Relaxed structures: Im-3m Mo(110) on P4mm BaTiO3(100)

9 cells of Mo(110) on 4 of BaTiO3(100), with [1-12] along [010]; the film is strained by +3.1% and −1.3% in the plane and −0.7% along its normal. The learned potential PET-MAD placed the film on the substrate, for up to three pairs of terminations. DFT then relaxed up to 6 Å on each side of the interface, with the rest of the substrate held and the rest of the film rigid, and the same atoms of each slab alone.

The strained slab of Im-3m Mo(110) alone (Mo54), relaxed in r2SCAN+rVV10:
54
Lattice="7.9523 0 0 0 8.0758 0 0 0 24" pbc="T T F"
Mo 6.629 0.432 6.584
Mo 3.979 1.329 6.584
Mo 1.328 2.227 6.584
Mo 6.629 3.124 6.584
Mo 3.979 4.021 6.584
Mo 1.328 4.919 6.584
Mo 6.629 5.816 6.584
Mo 3.979 6.713 6.584
Mo 1.328 7.611 6.584
Mo 2.653 0.432 8.672
Mo 0.003 1.329 8.672
Mo 5.304 2.226 8.672
Mo 2.653 3.123 8.672
Mo 0.003 4.021 8.672
Mo 5.304 4.918 8.672
Mo 2.653 5.815 8.672
Mo 0.003 6.713 8.672
Mo 5.304 7.61 8.672
Mo 6.63 0.432 10.89
Mo 3.979 1.329 10.89
Mo 1.328 2.227 10.89
Mo 6.63 3.124 10.89
Mo 3.979 4.021 10.89
Mo 1.328 4.918 10.89
Mo 6.63 5.816 10.89
Mo 3.979 6.713 10.89
Mo 1.328 7.61 10.89
Mo 2.653 0.432 13.097
Mo 0.002 1.329 13.097
Mo 5.303 2.227 13.097
Mo 2.653 3.124 13.097
Mo 0.002 4.021 13.097
Mo 5.303 4.918 13.097
Mo 2.653 5.816 13.097
Mo 0.002 6.713 13.097
Mo 5.303 7.61 13.097
Mo 6.631 0.433 15.308
Mo 3.98 1.33 15.308
Mo 1.329 2.227 15.308
Mo 6.631 3.125 15.308
Mo 3.98 4.022 15.308
Mo 1.329 4.919 15.308
Mo 6.631 5.817 15.308
Mo 3.98 6.714 15.308
Mo 1.329 7.611 15.308
Mo 2.655 0.432 17.406
Mo 0.004 1.329 17.406
Mo 5.306 2.226 17.406
Mo 2.655 3.124 17.406
Mo 0.004 4.021 17.406
Mo 5.306 4.918 17.406
Mo 2.655 5.816 17.406
Mo 0.004 6.713 17.406
Mo 5.306 7.61 17.406
